Relaxed surfaces of CoCuGa3 (P3m1)

Miller indices refer to the conventional cell with roughly a = 4.1 Å, c = 4.9 Å. A slab's termination, or an adsorbate's site, needn't be the most stable one. Unless it was free, the lattice is the bulk crystal's, which may come from another functional.

A (10-10) slab (4 Co, 4 Cu and 12 Ga atoms), relaxed in r2SCAN with the first 7 atoms held:
20
Lattice="4.0634 0 0 0 4.8833 0 0 0 27.0429" pbc="T T F"
Co 0 0.603 11.762
Ga 0 3.045 11.762
Ga 2.032 1.701 12.935
Cu 2.032 4.132 12.935
Ga 0 0.218 14.108
Co 2.032 0.603 15.281
Ga 2.032 3.045 15.281
Ga 0 0.462 7.079
Ga 2.032 3.034 8.129
Co 2.032 0.589 8.183
Cu 0 4.136 9.408
Ga 0 1.716 9.468
Ga 2.032 0.202 10.547
Ga 0 1.714 16.529
Cu 0 4.128 16.463
Ga 2.032 0.205 17.579
Co 0 0.598 18.839
Ga 0 3.051 18.996
Ga 2.032 1.641 19.837
Cu 2.032 4.117 19.83

A (01-11) slab (5 Co, 5 Cu and 15 Ga atoms), relaxed in r2SCAN with the first 9 atoms held:
25
Lattice="4.0634 0 0 -2.0317 6.0192 0 0 0 27.2973" pbc="T T F"
Co 0 3.232 11.352
Ga 2.032 4.809 11.662
Ga 0 1.251 12.78
Cu 2.032 2.819 13.096
Ga 0 4.291 13.481
Co 2.032 5.29 14.207
Ga 2.032 0.847 14.517
Ga 2.032 3.309 15.635
Cu 0 4.877 15.951
Ga 2.032 3.304 7.271
Cu 0 4.838 7.465
Ga 0 0.209 7.617
Co 2.032 1.181 8.471
Ga 0 2.719 8.782
Ga 0 5.236 9.948
Cu 0 0.759 10.234
Ga 2.032 2.239 10.6
Ga 0 0.307 16.36
Co 2.032 1.314 17.056
Ga 0 2.871 17.349
Ga 0 5.414 18.497
Cu 0 0.904 18.866
Ga 2.032 2.131 19.449
Co 0 3.376 19.676
Ga 2.032 4.647 19.968

A (11-20) slab (6 Co, 6 Cu and 18 Ga atoms), relaxed in r2SCAN:
30
Lattice="4.8833 0 0 0 7.038 0 0 0 24.2984" pbc="T T F"
Ga 3.08 4.718 6.969
Ga 0.23 6.996 6.973
Cu 4.17 2.36 7.1
Ga 1.707 2.467 7.067
Co 0.614 4.689 7.169
Ga 3.032 1.154 9.018
Co 0.592 1.147 9.107
Ga 0.185 3.515 9.135
Ga 1.7 5.852 9.065
Cu 4.131 5.875 9.149
Ga 1.697 2.321 11.111
Cu 4.118 2.329 11.13
Ga 3.027 4.689 11.132
Ga 0.218 7.027 11.131
Co 0.592 4.685 11.159
Co 0.592 1.166 13.14
Ga 3.027 1.17 13.166
Ga 0.218 3.508 13.167
Ga 1.697 5.84 13.188
Cu 4.118 5.848 13.168
Cu 4.131 2.356 15.15
Ga 1.7 2.333 15.233
Co 0.592 4.666 15.191
Ga 0.185 7.034 15.164
Ga 3.032 4.673 15.28
Co 0.614 1.17 17.13
Cu 4.17 5.879 17.199
Ga 1.707 5.986 17.231
Ga 3.08 1.199 17.329
Ga 0.23 3.477 17.325

A (02-21) slab (7 Co, 7 Cu and 21 Ga atoms), relaxed in r2SCAN with the first 12 atoms held:
35
Lattice="4.0634 0 0 -2.0317 10.3813 0 0 0 25.7763" pbc="T T F"
Cu 2.032 5.876 11.261
Co 0 2.158 11.353
Ga 0 7.185 12.036
Ga 2.032 3.588 12.085
Ga 2.032 10.242 12.181
Cu 2.032 1.281 12.916
Co 2.032 7.945 13.009
Ga 0 2.59 13.691
Ga 0 9.375 13.74
Ga 2.032 5.648 13.836
Cu 0 7.068 14.571
Co 2.032 3.351 14.664
Ga 0 0.406 7.048
Ga 2.032 3.276 7.446
Co 2.032 0.904 8.057
Cu 0 4.737 8.056
Ga 2.032 6.039 8.588
Ga 0 9 8.78
Ga 0 2.396 8.853
Cu 0 0.064 9.642
Co 0 6.754 9.654
Ga 2.032 1.341 10.389
Ga 2.032 8.154 10.392
Ga 0 4.486 10.578
Ga 2.032 8.385 15.292
Ga 0 4.792 15.384
Ga 2.032 1.086 15.526
Cu 0 2.486 16.276
Co 0 9.189 16.321
Ga 0 0.141 16.948
Ga 2.032 3.525 17.147
Ga 0 6.992 17.298
Cu 2.032 8.254 17.731
Co 0 4.659 17.753
Ga 2.032 5.785 18.349
